Relaxed structures: Cmcm TiSi2(010) on Fd-3m Bi2Ir2O7(100)

4 cells of TiSi2(010) on 1 of Bi2Ir2O7(100), with [001] along [011]; the film is strained by +3.5% and +2.3% in the plane and −1.3% along its normal. The learned potential PET-MAD placed the film on the substrate, for up to three pairs of terminations. DFT then relaxed up to 6 Å on each side of the interface, with the rest of the substrate held and the rest of the film rigid, and the same atoms of each slab alone.

The strained slab of Cmcm TiSi2(010) alone (32 Si and 16 Ti atoms), relaxed in r2SCAN+rVV10:
48
Lattice="7.2885 0 0 0 7.2885 0 0 0 25.6" pbc="T T F"
Ti 3.255 3.635 7.238
Ti 6.899 3.635 7.238
Ti 3.255 7.279 7.238
Ti 6.899 7.279 7.238
Si 1.433 1.813 7.352
Si 5.077 1.813 7.352
Si 1.433 5.457 7.352
Si 5.077 5.457 7.352
Si 3.255 1.813 9.09
Si 6.899 1.813 9.09
Si 3.255 5.457 9.09
Si 6.899 5.457 9.09
Ti 1.433 3.635 9.723
Ti 5.077 3.635 9.723
Ti 1.433 7.279 9.723
Ti 5.077 7.279 9.723
Si 1.433 1.813 11.706
Si 5.077 1.813 11.706
Si 3.255 3.635 11.684
Si 6.899 3.635 11.684
Si 1.433 5.457 11.706
Si 5.077 5.457 11.706
Si 3.255 7.279 11.684
Si 6.899 7.279 11.684
Ti 3.255 1.813 13.658
Ti 6.899 1.813 13.658
Ti 3.255 5.457 13.658
Ti 6.899 5.457 13.658
Si 1.433 3.635 14.241
Si 5.077 3.635 14.241
Si 1.433 7.279 14.241
Si 5.077 7.279 14.241
Si 3.253 3.634 15.855
Si 6.897 3.634 15.855
Si 3.253 7.279 15.855
Si 6.897 7.279 15.855
Ti 1.431 1.811 16.304
Ti 5.076 1.811 16.304
Ti 1.431 5.455 16.304
Ti 5.076 5.455 16.304
Si 3.251 1.811 18.294
Si 6.896 1.811 18.294
Si 1.433 3.639 18.315
Si 5.077 3.639 18.315
Si 3.251 5.455 18.294
Si 6.896 5.455 18.294
Si 1.433 7.283 18.315
Si 5.077 7.283 18.315

The interface (10 Bi, 10 Ir, 35 O, 32 Si and 16 Ti atoms), relaxed in r2SCAN+rVV10:
103
Lattice="7.2885 0 0 0 7.2885 0 0 0 38.4" pbc="T T F"
Bi 3.641 1.393 6.511
Ir 7.285 5.726 6.788
O 3.645 3.382 7.112
O 0 3.889 7.163
O 1.661 1.521 7.603
O 5.624 1.519 7.603
O 1.641 5.985 7.562
O 5.637 5.989 7.556
O 3.643 0.129 8.256
Bi 1.86 3.547 8.594
Bi 5.423 3.544 8.591
Ir 1.842 0.048 8.967
Ir 5.447 0.048 8.967
O 0 7.279 9.733
O 0.001 3.601 9.973
O 2.132 1.543 10.205
O 5.158 1.545 10.204
O 2.123 5.849 10.246
O 5.168 5.851 10.246
O 3.643 3.658 10.663
Bi 0 1.895 11.445
Bi 0.002 5.453 11.366
Ir 3.645 1.857 11.476
Ir 3.647 5.463 11.471
O 3.644 0 12.292
O 0 0 12.745
O 2.143 2.143 12.745
O 5.146 2.143 12.745
O 2.143 5.146 12.745
O 5.146 5.146 12.745
O 0 3.644 13.198
Ir 1.864 3.648 14.003
Ir 5.471 3.649 13.993
Bi 1.871 7.278 14.033
Bi 5.478 7.278 14.11
O 3.663 3.658 14.814
O 5.845 2.145 15.214
O 5.834 5.149 15.226
O 1.584 2.087 15.254
O 1.588 5.205 15.259
O 7.266 0 15.71
O 3.636 7.285 15.703
Ir 0.013 1.826 16.492
Ir 0.013 5.465 16.496
Bi 3.465 1.86 16.867
Bi 3.47 5.42 16.863
O 0.162 3.645 17.161
O 1.491 1.385 17.772
O 5.87 1.665 17.795
O 5.872 5.625 17.8
O 1.493 5.909 17.769
O 3.749 0.004 18.381
Bi 6.013 3.643 18.874
O 3.472 3.639 19.103
Ir 1.66 0 19.357
Si 4.045 0.002 19.996
Si 3.265 3.643 20.721
Si 7.111 -0.001 20.818
Si 0.47 3.644 20.909
Si 1.806 1.63 21.029
Si 5.284 1.756 20.98
Si 5.283 5.533 20.978
Si 1.806 5.657 21.028
Ti 7.15 1.83 22.833
Ti 7.15 5.46 22.833
Ti 3.541 1.912 22.938
Ti 3.541 5.378 22.938
Si 1.741 0 23.264
Si 5.307 0 23.319
Si 5.372 3.645 23.426
Si 1.69 3.645 23.5
Si 3.514 0 24.926
Si 7.187 0.001 24.892
Si 3.552 3.645 25.024
Si 7.161 3.645 25.035
Ti 1.71 1.823 25.531
Ti 5.354 1.823 25.531
Ti 1.71 5.467 25.531
Ti 5.354 5.467 25.531
Si 1.708 0.003 27.511
Si 5.353 0.003 27.511
Si 3.533 1.824 27.496
Si 7.177 1.824 27.496
Si 1.708 3.647 27.511
Si 5.353 3.647 27.511
Si 3.533 5.468 27.496
Si 7.177 5.468 27.496
Ti 3.532 3.642 29.457
Ti 7.176 3.642 29.457
Ti 3.532 7.286 29.457
Ti 7.176 7.286 29.457
Si 1.712 1.82 30.054
Si 5.356 1.82 30.054
Si 1.712 5.464 30.054
Si 5.356 5.464 30.054
Si 3.533 1.819 31.767
Si 7.177 1.819 31.767
Si 3.533 5.463 31.767
Si 7.177 5.463 31.767
Ti 1.71 3.641 31.917
Ti 5.354 3.641 31.917
Ti 1.71 7.285 31.917
Ti 5.354 7.285 31.917

The strained slab of Cmcm TiSi2(010) alone (32 Si and 16 Ti atoms), relaxed in r2SCAN+rVV10:
48
Lattice="7.2885 0 0 0 7.2885 0 0 0 25.6" pbc="T T F"
Si 3.612 0.005 7.193
Si 7.256 0.005 7.193
Si 1.79 1.826 7.169
Si 5.434 1.826 7.169
Si 3.612 3.649 7.194
Si 7.256 3.649 7.194
Si 1.79 5.472 7.169
Si 5.434 5.472 7.169
Ti 3.612 1.826 9.292
Ti 7.256 1.826 9.292
Ti 3.612 5.471 9.292
Ti 7.256 5.471 9.292
Si 1.79 0.004 9.742
Si 5.434 0.004 9.742
Si 1.79 3.648 9.743
Si 5.434 3.648 9.743
Si 3.612 0.004 11.345
Si 7.256 0.004 11.345
Si 3.612 3.648 11.346
Si 7.256 3.648 11.346
Ti 1.79 1.826 11.935
Ti 5.434 1.826 11.935
Ti 1.79 5.471 11.935
Ti 5.434 5.471 11.935
Si 1.788 0.007 13.915
Si 5.432 0.007 13.915
Si 3.613 1.828 13.901
Si 7.257 1.828 13.901
Si 1.788 3.651 13.915
Si 5.432 3.651 13.915
Si 3.613 5.472 13.901
Si 7.257 5.472 13.901
Ti 3.612 0.001 15.861
Ti 7.256 0.001 15.861
Ti 3.612 3.645 15.861
Ti 7.256 3.645 15.861
Si 1.792 1.823 16.458
Si 5.436 1.823 16.458
Si 1.792 5.468 16.458
Si 5.436 5.468 16.458
Si 3.613 1.823 18.171
Si 7.257 1.823 18.171
Si 3.613 5.467 18.171
Si 7.257 5.467 18.171
Ti 1.79 0 18.321
Ti 5.434 0 18.321
Ti 1.79 3.645 18.321
Ti 5.434 3.645 18.321

The interface (10 Bi, 10 Ir, 35 O, 32 Si and 16 Ti atoms), relaxed in r2SCAN+rVV10:
103
Lattice="7.2885 0 0 0 7.2885 0 0 0 40.32" pbc="T T F"
Bi 3.641 1.393 7.131
Ir 7.285 5.726 7.408
O 3.645 3.382 7.733
O 0 3.889 7.784
O 1.661 1.521 8.223
O 5.624 1.519 8.224
O 1.641 5.985 8.183
O 5.637 5.989 8.177
O 3.643 0.129 8.877
Bi 1.86 3.547 9.214
Bi 5.423 3.544 9.211
Ir 1.842 0.048 9.587
Ir 5.447 0.048 9.587
O 0 7.279 10.353
O 0.001 3.601 10.593
O 2.132 1.543 10.825
O 5.158 1.545 10.825
O 2.123 5.849 10.866
O 5.168 5.851 10.867
O 3.643 3.658 11.284
Bi 0.002 5.453 11.986
Bi 0 1.895 12.066
Ir 3.645 1.857 12.096
Ir 3.647 5.463 12.091
O 3.644 0 12.912
O 0 0 13.365
O 2.143 2.143 13.365
O 5.146 2.143 13.365
O 2.143 5.146 13.365
O 5.146 5.146 13.365
O 0 3.644 13.819
Ir 1.841 3.65 14.628
Ir 5.471 3.658 14.607
Bi 1.871 0.001 14.677
Bi 5.46 0.044 14.745
O 3.66 3.761 15.429
O 1.533 2.071 15.84
O 5.915 2.146 15.776
O 5.776 5.137 15.879
O 1.564 5.202 15.877
O 7.225 7.272 16.334
O 3.658 7.177 16.392
Ir 0.037 1.818 17.093
Ir 0.003 5.447 17.105
Bi 3.611 5.223 17.287
O 0.268 3.633 17.789
Bi 3.403 1.651 17.862
O 5.873 1.73 18.413
O 5.767 5.478 18.409
O 1.452 5.831 18.422
O 1.375 1.349 18.484
O 3.86 0.217 19.413
Bi 6.135 3.599 19.45
O 3.792 3.383 19.653
Ir 1.163 6.673 20.137
Si 3.238 7.287 20.902
Si 3.219 3.454 21.224
Si 6.752 7.137 21.581
Si 6.803 3.452 22.117
Ti 1.361 5.233 22.115
Ti 1.331 1.677 22.178
Ti 4.97 1.674 22.294
Ti 4.965 5.284 22.296
Si 3.142 1.648 24.146
Si 3.155 5.311 24.148
Si 6.806 1.631 24.184
Si 1.348 3.457 24.192
Si 4.96 3.472 24.213
Si 6.792 5.321 24.178
Si 1.345 7.11 24.154
Si 4.953 7.114 24.175
Ti 3.144 3.476 26.206
Ti 6.812 3.473 26.197
Ti 3.146 7.113 26.2
Ti 6.81 7.112 26.191
Si 1.334 1.649 26.745
Si 4.978 1.649 26.745
Si 1.334 5.293 26.745
Si 4.978 5.293 26.745
Si 3.156 1.647 28.304
Si 6.8 1.647 28.304
Si 3.156 5.291 28.304
Si 6.8 5.291 28.304
Ti 1.334 3.468 28.852
Ti 4.978 3.468 28.852
Ti 1.334 7.112 28.852
Ti 4.978 7.112 28.852
Si 3.16 3.474 30.844
Si 6.804 3.474 30.844
Si 3.16 7.118 30.844
Si 6.804 7.118 30.844
Si 1.335 1.652 30.862
Si 4.979 1.652 30.862
Si 1.335 5.296 30.862
Si 4.979 5.296 30.862
Ti 3.155 1.646 32.811
Ti 6.799 1.646 32.811
Ti 3.155 5.29 32.811
Ti 6.799 5.29 32.811
Si 1.333 3.467 33.323
Si 4.978 3.467 33.323
Si 1.333 7.111 33.323
Si 4.978 7.111 33.323

The strained slab of Cmcm TiSi2(010) alone (32 Si and 16 Ti atoms), relaxed in r2SCAN+rVV10:
48
Lattice="7.2885 0 0 0 7.2885 0 0 0 25.6" pbc="T T F"
Si 3.42 3.623 7.084
Si 7.065 3.623 7.085
Si 3.421 7.267 7.083
Si 7.065 7.267 7.083
Ti 1.598 1.8 7.485
Ti 5.242 1.8 7.485
Ti 1.598 5.445 7.485
Ti 5.242 5.445 7.485
Si 3.421 1.801 9.447
Si 7.065 1.801 9.446
Si 1.598 3.623 9.447
Si 5.243 3.623 9.448
Si 3.421 5.445 9.447
Si 7.065 5.445 9.446
Si 1.599 7.267 9.448
Si 5.243 7.267 9.448
Ti 3.421 3.623 11.439
Ti 7.065 3.623 11.439
Ti 3.421 7.267 11.439
Ti 7.065 7.267 11.439
Si 1.598 1.801 12.021
Si 5.242 1.801 12.021
Si 1.598 5.446 12.021
Si 5.242 5.446 12.021
Si 3.42 1.8 13.579
Si 7.065 1.8 13.579
Si 3.42 5.444 13.579
Si 7.065 5.444 13.579
Ti 1.598 3.621 14.127
Ti 5.243 3.621 14.127
Ti 1.598 7.265 14.127
Ti 5.243 7.265 14.127
Si 1.599 1.804 16.137
Si 5.243 1.804 16.137
Si 3.424 3.627 16.119
Si 7.068 3.627 16.119
Si 1.599 5.448 16.137
Si 5.243 5.448 16.137
Si 3.424 7.271 16.119
Si 7.068 7.271 16.119
Ti 3.419 1.799 18.086
Ti 7.064 1.799 18.086
Ti 3.419 5.443 18.086
Ti 7.064 5.443 18.086
Si 1.598 3.619 18.598
Si 5.242 3.619 18.598
Si 1.598 7.264 18.598
Si 5.242 7.264 18.598
